Relaxed point defects in Mg2Si2AsP3 (C2)

Each is one defect in a periodic cell, named by the atoms that it adds and removes. Nearby atoms may have rearranged, and its site needn't be the most stable one. Unless it was free, the lattice is the bulk crystal's, which may come from another functional.

As in place of one Mg atom (As7Mg11P18Si12, charge +1), relaxed in r2SCAN:
48
Lattice="3.0899 -8.6287 5.0682 3.0899 8.6287 5.0682 -5.5876 0 10.1416" pbc="T T T"
P 0.999 1.625 3.47
P 0.989 -4.271 3.566
As -0.727 0.009 4.511
As 3.021 -1.178 5.034
As 3.038 4.629 5.119
Mg 1.164 -2.88 5.706
Mg 1.209 2.891 5.706
P -0.766 -1.478 6.64
Si 3.527 -5.583 6.905
Si 3.498 0.056 6.986
Si 3.543 5.872 7.057
P 1.693 -4.481 7.587
P 1.661 1.226 7.557
P 1.699 7.113 7.699
Si -0.085 -5.726 8.136
Si -0.139 0.045 8.208
Si -0.149 5.875 8.285
P -1.803 -4.373 8.711
P 4.034 -1.365 8.659
P -1.798 1.49 8.65
Mg 2.154 2.867 9.432
Mg 2.146 -2.868 9.493
Mg -3.701 0.013 9.493
As 0.381 -7.035 10.097
As 0.265 -1.199 10.15
As 0.305 4.549 10.162
Mg -1.599 -2.886 10.771
Mg 4.327 0.049 10.774
Mg -1.612 2.902 10.777
P -3.464 -1.358 11.637
P 2.399 1.483 11.575
P 2.463 -4.207 11.652
Si 0.817 -5.684 12.088
Si 0.698 0.094 12.067
Si 0.677 5.72 12.164
P -1.069 -4.558 12.595
P -1.119 1.293 12.666
P -1.095 6.965 12.73
Si -2.911 -5.698 13.223
Si -2.931 0.117 13.25
Si -2.956 5.855 13.284
P 1.236 -1.348 13.723
Mg -0.677 -2.855 14.477
Mg -0.686 2.875 14.596
As -2.482 -6.914 15.173
Mg 1.537 -0.072 15.896
P -0.377 -4.164 16.65
P -0.373 1.455 16.677

As in place of one Mg atom (As7Mg11P18Si12, charge +2, atomic moments summing to 0.5 μB), relaxed in r2SCAN:
48
Lattice="3.0899 -8.6287 5.0682 3.0899 8.6287 5.0682 -5.5876 0 10.1416" pbc="T T T"
P 1.001 -4.26 3.59
P 0.982 1.534 3.584
As -0.86 0.009 4.457
As 3.059 4.643 5.128
Mg 1.272 -2.898 5.707
Mg 1.239 2.914 5.763
P -0.669 -1.428 6.572
Si 3.483 -5.66 6.957
Si 3.529 0.071 7.001
Si 3.565 5.868 7.072
P 1.685 -4.51 7.611
P 1.706 1.248 7.582
P 1.682 7.095 7.653
Si -0.131 -5.703 8.116
Si -0.111 0.107 8.195
Si -0.177 5.868 8.247
P 4.049 -1.375 8.649
P -1.805 1.493 8.635
P -1.796 -4.275 8.653
Mg 2.148 -2.856 9.478
Mg -3.694 0 9.489
Mg 2.168 2.891 9.454
As 0.291 -7.001 10.103
As 0.257 -1.189 10.115
As 0.284 4.561 10.124
Mg 4.285 0.054 10.741
Mg -1.591 -2.875 10.782
Mg -1.598 2.875 10.777
P 2.454 -4.207 11.618
P -3.458 -1.357 11.643
P 2.367 1.486 11.579
Si 0.808 -5.67 12.089
Si 0.67 0.086 12.055
Si 0.675 5.782 12.073
P -1.07 -4.552 12.605
P -1.133 1.288 12.682
P -1.102 6.992 12.691
Si -2.904 -5.689 13.252
Si -2.903 0.049 13.294
Si -2.94 5.844 13.289
P 1.212 -1.367 13.697
Mg -0.625 -2.932 14.538
Mg -0.658 2.917 14.579
As -2.481 -6.946 15.188
As -2.47 -1.203 15.217
Mg 1.443 -0.069 15.863
P -0.385 -4.269 16.734
P -0.38 1.5 16.686

Mg in place of one P atom (As6Mg13P17Si12, charge +1), loosely relaxed in r2SCAN:
48
Lattice="3.0899 -8.6287 5.0682 3.0899 8.6287 5.0682 -5.5876 0 10.1416" pbc="T T T"
Mg 1.405 2.03 4.286
Mg -1.53 -0.315 4.4
Mg 1.133 -2.806 5.532
P -0.755 -1.394 6.491
Si 3.529 0.004 6.944
Mg 1.622 3.75 6.913
Si 3.618 5.788 6.897
Si 3.397 -5.603 7.159
P 1.621 1.237 7.272
P 1.549 -4.361 7.424
P 1.706 6.878 7.452
Si -0.146 -5.6 8.128
Si -0.177 0.099 8.093
Si -0.182 5.807 8.152
P 3.943 4.282 8.547
P 4.065 -1.373 8.645
P -1.841 1.495 8.618
Mg 2.153 -2.884 9.369
Mg -3.728 -0.014 9.498
Mg 2.134 2.671 9.553
As 0.333 -1.162 10.03
As 0.298 -6.853 10.069
As 0.254 4.493 10.067
Mg -1.553 -2.854 10.727
Mg 4.401 0.009 10.736
Mg -1.633 2.798 10.836
P 2.333 -4.224 11.568
P -3.425 -1.377 11.646
P 2.488 1.428 11.652
Si 0.761 0.045 12.016
Si 0.68 5.783 12.024
Si 0.687 -5.689 12.066
P -1.127 -4.491 12.633
P -1.11 6.999 12.633
P -1.058 1.154 12.665
Si -2.948 5.834 13.178
Si -2.923 -5.711 13.301
Si -2.862 0.005 13.405
P 1.347 -1.335 13.712
P 1.222 4.368 13.674
Mg -0.545 2.786 14.517
Mg -0.436 -2.984 14.563
As -2.464 4.488 15.063
As -2.329 -1.38 15.22
As -2.433 -6.894 15.288
Mg 1.493 0.053 15.864
P -0.399 -4.31 16.712
P -0.399 1.489 16.71

Mg in place of one P atom (As6Mg13P17Si12, charge +3), loosely relaxed in r2SCAN:
48
Lattice="3.0899 -8.6287 5.0682 3.0899 8.6287 5.0682 -5.5876 0 10.1416" pbc="T T T"
Mg 2.082 2.487 3.444
Mg -0.588 -0.02 4.451
As 3.012 -6.977 5.007
As 3.06 -1.383 5.104
Mg 1.066 -2.964 5.627
Mg 1.394 3.409 6.545
Si 3.242 -5.346 6.578
P -0.718 -1.439 6.575
Si 3.502 -0.001 6.956
Si 3.459 5.761 6.995
P 1.643 1.157 7.491
P 1.714 7.01 7.636
P 1.621 -4.454 7.673
Si -0.156 -5.73 8.206
Si -0.171 0.028 8.191
Si -0.185 5.923 8.286
P -1.842 1.468 8.601
P 3.936 4.224 8.557
P -1.799 -4.285 8.67
P 4.041 -1.358 8.665
Mg 2.14 -2.789 9.522
Mg -3.703 -0.026 9.501
Mg 2.074 2.72 9.525
As 0.542 -6.963 10.084
As 0.255 4.533 10.129
As 0.236 -1.16 10.171
Mg -1.578 2.796 10.721
Mg -1.585 -2.902 10.785
Mg 4.245 -0.026 10.832
P -3.539 -1.467 11.61
P 2.311 -4.102 11.686
P 2.356 1.462 11.656
Si 0.733 -5.688 12.053
Si 0.662 0.075 12.12
Si 0.696 5.752 12.078
P -1.144 -4.575 12.625
P -1.282 1.173 12.69
P -1.094 6.968 12.68
Si -2.982 -5.751 13.16
Si -2.965 5.896 13.245
Si -3.049 -0.127 13.338
P 1.228 -1.296 13.807
Mg -0.581 -2.918 14.439
Mg -0.489 2.795 14.554
As -2.469 4.506 15.085
Mg 1.696 0.04 15.904
P -0.367 1.387 16.632
P -0.404 -4.292 16.704

Mg in place of one P atom (As6Mg13P17Si12, charge +5), relaxed in r2SCAN:
48
Lattice="3.0899 -8.6287 5.0682 3.0899 8.6287 5.0682 -5.5876 0 10.1416" pbc="T T T"
Si 0.971 2.819 1.732
P 0.955 -4.154 3.577
P 1.022 1.647 3.602
Mg -0.564 -0.249 4.717
As 2.919 -6.878 5.116
Mg 1.384 -2.783 5.627
Mg 1.27 3.026 5.799
P -0.511 -1.575 6.792
Si 3.501 0.13 6.971
Si 3.538 5.993 7.012
Mg 1.698 -7.33 7.601
P 1.692 1.295 7.599
P 1.694 7.207 7.601
Si -0.112 0.131 8.239
Si -0.149 5.997 8.2
P 3.893 -1.574 8.418
P -1.853 1.508 8.573
P -1.878 -4.094 8.756
Mg 2.115 3.019 9.406
Mg -3.752 0.069 9.465
Mg 2.001 -2.786 9.581
As 0.483 -6.874 10.082
As 0.265 4.675 10.092
As 0.269 -1.049 10.205
Mg 3.953 -0.244 10.488
Mg -1.532 2.907 10.656
Mg -1.594 -2.742 10.913
P 2.43 -4.149 11.633
P -3.475 -1.226 11.606
P 2.365 1.644 11.607
Si 0.759 -5.58 12.094
Si 0.663 0.179 12.124
Si 0.665 5.856 12.063
P -1.102 -4.479 12.672
P -1.104 1.437 12.67
P -1.101 7.082 12.67
Si -2.961 -5.583 13.25
Si -2.866 0.177 13.217
Si -2.867 5.862 13.283
Si 2.417 2.818 13.476
P 1.274 -1.22 13.737
Mg -0.608 -2.737 14.428
Mg -0.674 2.906 14.684
As -2.472 -1.043 15.141
As -2.463 4.68 15.252
Mg 1.558 0.075 15.879
P -0.328 -4.088 16.589
P -0.35 1.507 16.766

Mg in place of one P atom (As6Mg13P17Si12, charge -1), loosely relaxed in r2SCAN:
48
Lattice="3.0899 -8.6287 5.0682 3.0899 8.6287 5.0682 -5.5876 0 10.1416" pbc="T T T"
Mg 2.02 2.304 3.453
Mg -0.3 0.655 4.103
As 2.986 -6.942 4.985
As 2.947 4.479 5.082
Mg 1.013 -2.77 5.562
Mg 0.997 2.807 5.968
P -0.799 -1.228 6.471
Si 3.087 -5.814 7.031
Si 3.506 -0.001 6.984
Si 3.499 5.813 6.955
P 1.447 -4.364 7.443
P 1.731 1.176 7.739
P 1.821 7.12 7.708
Si -0.204 -5.629 8.216
Si -0.146 0.032 8.229
Si -0.06 5.934 8.267
P 4.014 4.334 8.564
P 4.043 -1.433 8.653
P -1.83 1.486 8.663
Mg 2.151 -2.946 9.437
Mg -3.772 -0.013 9.517
Mg 2.191 2.864 9.56
As 0.467 -6.886 10.095
As 0.309 -1.229 10.17
As 0.271 4.57 10.159
Mg -1.517 -2.951 10.783
Mg 4.28 -0.042 10.786
Mg -1.594 2.812 10.81
P -3.424 -1.53 11.545
P 2.39 -4.13 11.702
P 2.407 1.479 11.68
P -3.601 4.157 11.741
Si 0.748 -5.651 12.098
Si 0.733 0.055 12.114
Si 0.703 5.873 12.07
P -1.11 -4.538 12.685
P -1.163 1.136 12.676
P -1.17 6.959 12.682
Si -2.974 -5.711 13.191
Si -2.981 -0.16 13.271
Si -2.994 5.742 13.268
P 1.178 4.381 13.714
P 1.284 -1.361 13.795
Mg -0.528 -3.01 14.642
Mg -0.633 2.844 14.557
As -2.44 -1.374 15.25
Mg 1.655 0.052 15.884
P -0.385 1.435 16.638

Mg in place of one P atom (As6Mg13P17Si12, charge -3), loosely relaxed in r2SCAN:
48
Lattice="3.0899 -8.6287 5.0682 3.0899 8.6287 5.0682 -5.5876 0 10.1416" pbc="T T T"
P 0.939 1.528 3.49
P 1.006 -4.301 3.646
Mg -0.858 0.021 4.472
As 2.939 -7.094 4.941
As 2.918 -1.265 5.014
As 3.075 4.664 5.072
Mg 1.147 2.971 5.577
Mg 1.352 -3.332 6.15
P -0.587 -1.459 6.575
P -0.649 4.41 6.661
Si 3.466 0.061 6.868
Mg 1.634 -6.337 7.067
Si 3.53 5.816 7.072
P 1.678 1.287 7.52
P 1.698 7.049 7.585
Si 3.617 -4.822 7.889
Si -0.092 0.052 8.197
Si -0.105 5.866 8.264
Si 0.143 -4.56 8.402
P 3.884 -1.576 8.376
P -1.803 1.469 8.619
Mg 2.088 -3.122 9.47
Mg -3.757 0.028 9.501
Mg 2.194 2.792 9.539
As 0.411 -6.598 9.872
As 0.28 -1.282 10.101
As 0.356 4.602 10.174
Mg 4.125 -0.251 10.492
Mg -1.62 -2.94 10.774
Mg -1.494 2.841 10.765
P 2.436 1.3 11.548
P -3.477 -1.415 11.604
P -3.285 4.381 11.68
Si 0.761 -5.667 12.049
Si 0.757 -0.016 11.99
Si 0.658 5.936 12.102
P -1.111 7.241 12.543
P -1.097 1.164 12.614
P -1.125 -4.576 12.679
Si -2.982 -5.805 13.209
Si -2.973 0.065 13.215
Si -2.842 5.924 13.196
P 1.223 -1.403 13.725
P 1.027 4.464 13.719
Mg -0.798 2.899 14.415
Mg -0.681 -2.92 14.602
Mg 1.585 0.243 15.639
P -0.456 1.521 16.514

Mg in place of one P atom (As6Mg13P17Si12, charge +2, atomic moments summing to 0.5 μB), loosely relaxed in r2SCAN:
48
Lattice="3.0899 -8.6287 5.0682 3.0899 8.6287 5.0682 -5.5876 0 10.1416" pbc="T T T"
Mg -1.306 -0.308 4.422
Mg 1.422 2.059 4.433
Mg 1.151 -2.9 5.594
P -0.711 -1.444 6.532
Si 3.538 0.034 6.933
Si 3.583 5.776 6.909
Mg 1.586 3.813 6.996
Si 3.471 -5.622 7.067
P 1.617 1.26 7.238
P 1.619 -4.436 7.515
P 1.685 6.898 7.46
Si -0.165 0.101 8.091
Si -0.125 -5.651 8.159
Si -0.225 5.851 8.171
P 4.05 -1.352 8.632
P -1.835 1.494 8.599
P 3.952 4.269 8.555
Mg 2.155 -2.853 9.401
Mg -3.711 -0.018 9.456
Mg 2.123 2.665 9.56
As 0.324 -1.132 10.045
As 0.391 -6.906 10.076
As 0.258 4.504 10.052
Mg -1.534 -2.861 10.706
Mg 4.365 0.007 10.736
Mg -1.646 2.835 10.779
P 2.311 -4.191 11.584
P -3.457 -1.401 11.601
P 2.46 1.429 11.659
Si 0.712 0.072 12.033
Si 0.696 5.754 12.031
Si 0.694 -5.689 12.055
P -1.139 -4.507 12.607
P -1.133 1.206 12.647
P -1.096 6.967 12.639
Si -2.958 5.852 13.196
Si -2.926 -5.724 13.27
Si -2.881 -0.04 13.316
P 1.268 -1.316 13.721
P 1.251 4.341 13.682
Mg -0.519 -2.949 14.499
Mg -0.557 2.81 14.522
As -2.508 4.477 15.074
As -2.429 -1.335 15.21
As -2.442 -6.931 15.252
Mg 1.565 0.036 15.873
P -0.41 -4.257 16.682
P -0.363 1.471 16.68

Mg in place of one P atom (As6Mg13P17Si12, charge +4, atomic moments summing to 0.3 μB), relaxed in r2SCAN:
48
Lattice="3.0899 -8.6287 5.0682 3.0899 8.6287 5.0682 -5.5876 0 10.1416" pbc="T T T"
P 0.959 -4.158 3.573
P 1.02 1.661 3.569
Mg -0.525 -0.215 4.713
As 3.019 -1.075 5.003
As 2.934 -6.892 5.092
As 3.094 4.681 5.094
Mg 1.367 -2.918 5.737
Mg 1.246 3.009 5.782
Si 3.882 -5.67 6.831
P -0.519 -1.551 6.784
Si 3.48 0.12 6.953
Si 3.524 5.984 7.004
Mg 1.699 -7.278 7.601
P 1.69 1.304 7.598
P 1.694 7.22 7.603
Si -0.14 5.99 8.203
Si -0.099 0.126 8.255
Si -0.44 -5.635 8.354
P 3.892 -1.557 8.426
P -1.834 1.51 8.615
P -1.932 -4.116 8.77
Mg 2.136 3.001 9.424
Mg 1.992 -2.921 9.464
Mg -3.748 0.082 9.475
As 0.462 -6.888 10.108
As 0.298 4.686 10.111
As 0.357 -1.068 10.204
Mg 3.9 -0.22 10.499
Mg -1.501 2.909 10.688
Mg -1.551 -2.741 10.892
P 2.423 -4.151 11.631
P -3.47 -1.247 11.597
P 2.374 1.661 11.637
Si 0.773 -5.603 12.103
Si 0.697 0.174 12.139
Si 0.675 5.871 12.098
P -1.1 -4.494 12.667
P -1.099 1.395 12.671
P -1.103 7.104 12.671
Si -2.969 -5.601 13.24
Si -2.889 0.168 13.206
Si -2.879 5.876 13.259
P 1.266 -1.242 13.753
Mg -0.656 -2.738 14.442
Mg -0.694 2.902 14.657
Mg 1.554 0.092 15.872
P -0.271 -4.101 16.574
P -0.373 1.505 16.735

Mg in place of one P atom (As6Mg13P17Si12, charge -2, atomic moments summing to 0.3 μB), loosely relaxed in r2SCAN:
48
Lattice="3.0899 -8.6287 5.0682 3.0899 8.6287 5.0682 -5.5876 0 10.1416" pbc="T T T"
P 0.966 1.487 3.522
P 0.978 -4.294 3.598
Mg -0.881 0.016 4.48
As 2.956 -7.003 5.006
As 2.953 -1.296 5.033
Mg 1.174 2.931 5.634
Mg 1.228 -3.267 6.032
P -0.62 -1.437 6.565
P -0.64 4.405 6.653
Si 3.467 0.051 6.88
Si 3.498 5.829 7.042
Mg 1.576 -6.408 7.143
P 1.671 1.259 7.529
P 1.689 7.076 7.569
Si 3.662 -4.958 7.865
Si -0.116 0.051 8.201
Si -0.098 5.871 8.249
P 3.924 -1.54 8.411
Si 0.202 -4.538 8.453
P -1.812 1.485 8.63
Mg 2.12 -3.087 9.471
Mg -3.783 0.067 9.502
Mg 2.177 2.801 9.502
As 0.403 -6.599 9.886
As 0.263 -1.276 10.101
As 0.36 4.62 10.172
Mg 4.138 -0.199 10.491
Mg -1.637 -2.925 10.759
Mg -1.477 2.835 10.778
P 2.414 1.321 11.505
P -3.504 -1.402 11.591
P -3.301 4.364 11.66
Si 0.763 -0.013 11.989
Si 0.763 -5.665 12.054
Si 0.659 5.931 12.108
P -1.091 1.152 12.631
P -1.111 7.228 12.558
P -1.136 -4.573 12.662
Si -2.992 -5.795 13.223
Si -2.945 0.023 13.23
Si -2.842 5.928 13.169
P 1.243 -1.394 13.724
P 1.069 4.441 13.698
Mg -0.749 2.881 14.433
Mg -0.659 -2.923 14.57
As -2.507 4.662 15.172
Mg 1.583 0.228 15.657
P -0.45 1.506 16.537

Mg in place of one P atom (As6Mg13P17Si12, charge -4, atomic moments summing to 0.3 μB), loosely relaxed in r2SCAN:
48
Lattice="3.0899 -8.6287 5.0682 3.0899 8.6287 5.0682 -5.5876 0 10.1416" pbc="T T T"
P 0.934 1.522 3.472
P 1.011 -4.298 3.643
Mg -0.912 0.066 4.476
As 2.975 -7.078 4.957
As 2.965 -1.268 5.03
Mg 1.129 2.987 5.534
Mg 1.358 -3.269 6.133
P -0.61 -1.398 6.543
Si 3.467 0.076 6.891
Mg 1.601 -6.332 7.04
Si 3.522 5.802 7.068
P 1.658 1.3 7.51
P 1.698 7.045 7.589
Si 3.522 -4.817 7.83
Si -0.115 0.065 8.192
Si -0.113 5.842 8.234
Si 0.243 -4.537 8.307
P 3.926 -1.521 8.413
P -1.784 1.502 8.695
Mg 2.101 -3.102 9.421
Mg -3.737 0.032 9.513
Mg 2.194 2.802 9.535
As 0.33 -6.664 9.94
As 0.255 -1.296 10.089
As 0.356 4.615 10.173
Mg 4.174 -0.238 10.51
Mg -1.63 -2.959 10.764
Mg -1.489 2.868 10.824
P 2.434 1.265 11.507
P -3.477 -1.421 11.626
P 2.392 -4.241 11.708
P -3.329 4.365 11.674
Si 0.755 -0.033 11.981
Si 0.718 -5.731 12.066
Si 0.684 5.951 12.101
P -1.084 1.16 12.639
P -1.11 7.204 12.587
P -1.145 -4.591 12.685
Si -2.994 -5.825 13.213
Si -2.972 0.064 13.249
Si -2.857 5.899 13.188
P 1.235 -1.409 13.728
P 1.109 4.462 13.683
Mg -0.722 2.922 14.413
Mg -0.665 -2.934 14.598
As -2.493 4.654 15.209
Mg 1.591 0.194 15.715
P -0.461 1.523 16.501

Mg in place of one As atom (As5Mg13P18Si12, charge +1), loosely relaxed in r2SCAN:
48
Lattice="3.0899 -8.6287 5.0682 3.0899 8.6287 5.0682 -5.5876 0 10.1416" pbc="T T T"
P 1.169 1.495 3.802
Mg -0.836 0.079 4.478
Mg 1.858 -6.145 5.42
Mg 1.22 -2.886 5.686
Mg 1.322 2.941 5.839
P -0.649 -1.373 6.57
Si 3.489 0.061 6.953
Si 3.538 5.894 7.007
Si 3.779 -5.891 7.095
P 1.804 -4.6 7.537
P 1.668 1.214 7.636
P 1.719 7.012 7.721
Si -0.083 -5.622 8.228
Si -0.179 0.07 8.227
Si -0.134 5.837 8.229
P -1.797 -4.208 8.647
P 4.105 -1.344 8.613
P 4.092 4.309 8.575
P -1.905 1.516 8.651
Mg 2.207 -2.944 9.399
Mg 2.006 2.99 9.37
Mg -4.066 0.339 9.553
As 0.31 -6.926 10.13
As 0.353 -1.228 10.12
As 0.217 4.633 10.2
Mg -1.637 -2.822 10.809
Mg -1.582 2.87 10.778
Mg 3.778 -0.461 10.893
P 2.443 -4.236 11.631
P -3.534 -1.234 11.581
P 2.477 1.622 11.554
P -3.411 4.358 11.687
Si 0.764 0.074 12.013
Si 0.718 -5.643 12.061
Si 0.718 5.912 12.114
P -1.047 1.24 12.619
P -1.142 -4.534 12.655
P -1.092 7.129 12.733
Si -2.934 -5.858 13.128
Si -2.843 0.047 13.313
Si -2.862 5.868 13.275
P 1.286 -1.35 13.679
Mg -0.652 2.938 14.443
Mg -0.56 -2.96 14.567
As -2.443 -1.279 15.199
As -2.465 4.642 15.225
Mg 1.49 0.014 15.818
P -0.479 1.479 16.488

Mg in place of one As atom (As5Mg13P18Si12, charge +3), loosely relaxed in r2SCAN:
48
Lattice="3.0899 -8.6287 5.0682 3.0899 8.6287 5.0682 -5.5876 0 10.1416" pbc="T T T"
P 0.985 1.454 3.534
P 1.052 -4.241 3.569
Mg -0.941 0.007 4.453
Mg 1.24 -2.769 5.591
Mg 1.216 2.953 5.704
P -0.627 -1.351 6.568
Si 3.558 0.135 6.992
Si 3.596 5.826 6.968
Si 3.649 -5.509 7.268
P 1.678 -4.565 7.369
P 1.718 1.301 7.545
P 1.783 7.042 7.583
Si -0.092 -5.689 8.197
Si -0.089 0.136 8.172
Si -0.047 5.841 8.223
P -1.717 -4.214 8.647
P -1.76 1.595 8.634
P 4.161 -1.229 8.736
Mg 2.081 -2.965 9.228
Mg -3.511 -0.047 9.355
Mg 2.181 2.963 9.396
As 0.347 -6.893 10.136
As 0.345 -1.132 10.13
As 0.323 4.588 10.15
Mg 5.102 0.997 10.466
Mg -1.558 2.948 10.786
Mg -1.533 -2.886 10.853
Mg 3.025 -1.013 11.04
P 2.53 1.539 11.537
P 2.43 -4.142 11.562
P -3.453 -1.278 11.578
Si 0.752 -5.6 12.053
Si 0.739 0.169 12.061
Si 0.788 5.851 12.073
P -1.062 7.019 12.61
P -1.037 1.363 12.682
P -1.085 -4.535 12.763
Si -2.814 0.113 13.257
Si -2.858 5.886 13.331
Si -2.882 -5.777 13.386
P 1.356 -1.307 13.671
Mg -0.548 -2.816 14.521
Mg -0.497 2.933 14.609
As -2.412 -1.145 15.195
As -2.43 4.566 15.196
Mg 1.541 0.054 15.828
P -0.35 -4.156 16.707
P -0.333 1.521 16.717

Mg in place of one As atom (As5Mg13P18Si12, charge +5), relaxed in r2SCAN:
48
Lattice="3.0899 -8.6287 5.0682 3.0899 8.6287 5.0682 -5.5876 0 10.1416" pbc="T T T"
P 0.925 1.304 3.433
Mg -1.001 -0.031 4.486
Mg 1.456 -5.952 5.46
Mg 1.245 -2.72 5.642
Mg 1.147 2.879 5.638
P -0.684 -1.403 6.562
Si 3.472 0.054 7.013
Si 3.494 5.868 6.954
P 1.722 -4.521 7.505
P 1.638 1.228 7.467
Si 3.757 -5.427 7.57
P 1.707 6.952 7.692
Si -0.152 0.073 8.157
Si -0.138 5.788 8.188
Si -0.14 -5.628 8.266
P -1.813 1.52 8.649
P 4.009 4.303 8.63
P -1.765 -4.18 8.708
P 4.105 -1.355 8.658
Mg 1.798 2.924 9.265
Mg 2.165 -2.868 9.43
Mg -3.466 -0.196 9.46
As 0.306 -6.92 10.129
As 0.375 -1.12 10.108
As 0.158 4.607 10.175
Mg -1.571 2.833 10.815
Mg -1.44 -2.847 10.88
Mg 3.677 -0.472 10.94
P 2.387 -4.25 11.585
P 2.412 1.683 11.553
P -3.423 -1.404 11.666
P -3.383 4.398 11.698
Si 0.753 0.109 12.039
Si 0.739 -5.695 12.053
Si 0.731 5.828 12.093
P -1.08 7.022 12.649
P -1.021 1.296 12.709
Si -3.001 -5.462 12.774
P -1.045 -4.53 12.815
Si -2.783 0.048 13.281
Si -2.847 5.869 13.328
P 1.347 -1.33 13.644
Mg -0.495 -2.807 14.618
Mg -0.516 2.909 14.587
As -2.394 -1.192 15.207
As -2.476 4.536 15.217
Mg 1.607 -0.04 15.794
P -0.304 1.362 16.757

Mg in place of one As atom (As5Mg13P18Si12, charge -1), loosely relaxed in r2SCAN:
48
Lattice="3.0899 -8.6287 5.0682 3.0899 8.6287 5.0682 -5.5876 0 10.1416" pbc="T T T"
P 1.071 -4.401 3.521
P 1.087 1.52 3.802
Mg -0.892 0.058 4.451
Mg 1.929 -6.143 5.37
Mg 1.188 -2.92 5.684
Mg 1.366 2.953 5.832
P -0.662 -1.36 6.577
Si 3.843 -5.876 7.042
Si 3.495 0.05 6.999
Si 3.559 5.853 7.047
P 1.794 -4.649 7.508
P 1.656 1.222 7.63
P 1.713 6.955 7.716
Si -0.107 -5.715 8.15
Si -0.223 0.121 8.229
Si -0.133 5.798 8.215
P -1.799 -4.255 8.593
P 4.05 -1.412 8.636
P -1.97 1.564 8.635
Mg 2.125 -2.911 9.393
Mg 2.125 2.848 9.48
Mg -4.337 0.693 9.682
As 0.271 -6.931 10.119
As 0.263 -1.199 10.117
As 0.295 4.582 10.191
Mg -1.759 -2.724 10.676
Mg 4.312 -0.19 10.836
Mg -1.562 2.86 10.794
P 2.471 -4.237 11.579
P -3.627 -1.167 11.575
P 2.43 1.401 11.606
P -3.352 4.391 11.716
Si 0.729 -5.6 12.014
Si 0.683 0.025 12.099
Si 0.699 5.909 12.107
P -1.111 -4.395 12.487
P -1.134 1.199 12.65
P -1.046 7.179 12.824
Si -2.714 -5.872 13.112
Si -2.933 0.056 13.337
Si -2.838 5.915 13.3
P 1.256 -1.442 13.73
Mg -0.628 2.885 14.453
Mg -0.624 -2.995 14.559
As -2.486 -1.28 15.216
As -2.406 4.638 15.226
Mg 1.496 -0.037 15.846
P -0.457 1.452 16.521

Mg in place of one As atom (As5Mg13P18Si12, charge -3), loosely relaxed in r2SCAN:
48
Lattice="3.0899 -8.6287 5.0682 3.0899 8.6287 5.0682 -5.5876 0 10.1416" pbc="T T T"
P 1.096 -4.3 3.497
P 1.099 1.538 3.789
Mg -0.881 0.041 4.426
Mg 1.936 -6.21 5.414
Mg 1.217 -2.921 5.684
Mg 1.385 2.954 5.848
P -0.668 -1.39 6.578
Si 3.836 -5.842 7.025
Si 3.499 0.063 6.986
Si 3.552 5.973 7.073
P 1.773 -4.618 7.541
P 1.668 1.213 7.647
P 1.632 7.038 7.616
Si -0.113 -5.723 8.16
Si -0.214 0.101 8.234
Si -0.12 5.809 8.192
P 3.972 -1.499 8.545
P -1.814 -4.272 8.612
P -1.997 1.489 8.627
Mg 2.076 -2.927 9.435
Mg 2.235 2.875 9.453
Mg -4.443 0.601 9.678
As 0.282 -6.951 10.126
As 0.327 4.547 10.135
As 0.262 -1.194 10.16
Mg -1.753 -2.748 10.715
Mg 4.316 -0.205 10.667
Mg -1.537 2.818 10.745
P -3.587 -1.131 11.543
P 2.46 -4.262 11.592
P 2.431 1.415 11.602
P -3.299 4.371 11.7
Si 0.723 -5.633 12.035
Si 0.707 0.054 12.142
Si 0.675 5.868 12.093
P -1.105 -4.43 12.518
P -1.106 1.243 12.67
P -1.037 7.164 12.831
Si -2.737 -5.871 13.219
Si -2.914 0.091 13.297
Si -2.839 5.902 13.279
P 1.253 -1.446 13.763
Mg -0.653 2.906 14.509
Mg -0.641 -2.991 14.57
As -2.49 -1.239 15.193
As -2.418 4.694 15.259
Mg 1.499 -0.024 15.885
P -0.438 1.471 16.575

Mg in place of one As atom (As5Mg13P18Si12, charge +2, atomic moments summing to 0.4 μB), loosely relaxed in r2SCAN:
48
Lattice="3.0899 -8.6287 5.0682 3.0899 8.6287 5.0682 -5.5876 0 10.1416" pbc="T T T"
P 1.004 -4.221 3.528
P 1.07 1.51 3.661
Mg -0.853 0.044 4.451
Mg 1.252 -2.854 5.65
Mg 1.263 2.944 5.753
P -0.616 -1.358 6.568
Si 3.59 -5.79 7.019
Si 3.542 0.119 6.98
Si 3.56 5.875 6.955
P 1.738 -4.565 7.461
P 1.724 1.284 7.593
P 1.747 7.042 7.627
Si -0.069 -5.643 8.208
Si -0.079 0.102 8.196
Si -0.067 5.841 8.245
P -1.765 1.559 8.649
P -1.739 -4.206 8.659
P 4.221 -1.173 8.74
Mg 2.214 -2.991 9.296
Mg -3.537 -0.062 9.408
Mg 2.14 2.986 9.407
As 0.356 -6.907 10.129
As 0.41 -1.171 10.143
As 0.294 4.595 10.176
Mg 5.115 1.292 10.326
Mg -1.593 2.946 10.795
Mg -1.517 -2.871 10.854
Mg 3.118 -0.881 11.032
P 2.451 -4.179 11.61
P -3.443 -1.289 11.611
P 2.509 1.584 11.552
Si 0.759 -5.635 12.055
Si 0.74 0.161 12.064
Si 0.78 5.867 12.086
P -1.083 7.022 12.623
P -1.075 -4.534 12.74
P -1.064 1.319 12.659
Si -2.947 -5.71 13.215
Si -2.853 0.101 13.305
Si -2.891 5.854 13.289
P 1.336 -1.312 13.682
Mg -0.561 2.954 14.524
Mg -0.539 -2.857 14.56
As -2.421 -1.195 15.214
As -2.452 4.601 15.196
Mg 1.551 0.054 15.824
P -0.374 1.518 16.613
P -0.412 -4.226 16.705
